Relaxed point defects in TiSi2 (Cmcm)

Each is one defect in a periodic cell, named by the atoms that it adds and removes. Nearby atoms may have rearranged, and its site needn't be the most stable one. Unless it was free, the lattice is the bulk crystal's, which may come from another functional.

V in place of one Ti atom (Si36Ti17V), relaxed in r2SCAN:
54
Lattice="5.2892 -6.7547 3.5666 5.2892 6.7547 3.5666 0 0 10.6998" pbc="T T T"
Ti 3.524 -1.399 2.677
Si 1.735 0.8 2.657
Si 3.526 3.372 2.673
V 5.289 -5.311 4.458
Si 3.533 -3.384 4.458
Si 1.76 -0.78 4.453
Si 5.289 -0.788 4.458
Ti 3.521 1.391 4.451
Si 5.289 3.374 4.458
Si 5.29 -3.392 6.235
Ti 3.528 -1.404 6.237
Ti 7.055 -1.399 6.239
Si 1.761 0.788 6.24
Si 5.287 0.788 6.242
Si 3.527 3.37 6.241
Si 7.052 3.372 6.243
Ti 5.288 5.36 6.238
Si 8.843 0.8 6.259
Ti 5.291 -5.36 8.022
Si 3.527 -3.373 8.024
Si 7.054 -3.375 8.023
Si 1.76 -0.778 8.029
Si 5.287 -0.791 8.024
Si 8.828 -0.79 8.024
Ti 3.518 1.39 8.03
Ti 7.057 1.391 8.024
Si 5.289 3.374 8.029
Si 5.289 -3.382 9.808
Ti 3.521 -1.391 9.812
Ti 7.058 -1.391 9.804
Si 1.735 0.802 9.827
Si 5.289 0.786 9.808
Si 8.843 0.802 9.789
Si 3.525 3.371 9.809
Si 7.054 3.371 9.807
Ti 5.289 5.357 9.808
Ti 5.288 -5.36 11.594
Si 3.524 -3.375 11.593
Si 7.051 -3.373 11.592
Si 1.75 -0.79 11.592
Si 5.291 -0.791 11.593
Si 8.818 -0.778 11.587
Ti 3.521 1.391 11.592
Ti 7.06 1.39 11.586
Si 5.29 3.374 11.588
Si 5.288 -3.392 13.381
Ti 7.05 -1.404 13.38
Si 5.292 0.788 13.375
Si 8.817 0.788 13.376
Si 7.051 3.37 13.376
Ti 5.29 5.36 13.379
Si 7.045 -3.384 15.158
Si 8.818 -0.78 15.164
Ti 7.057 1.391 15.165
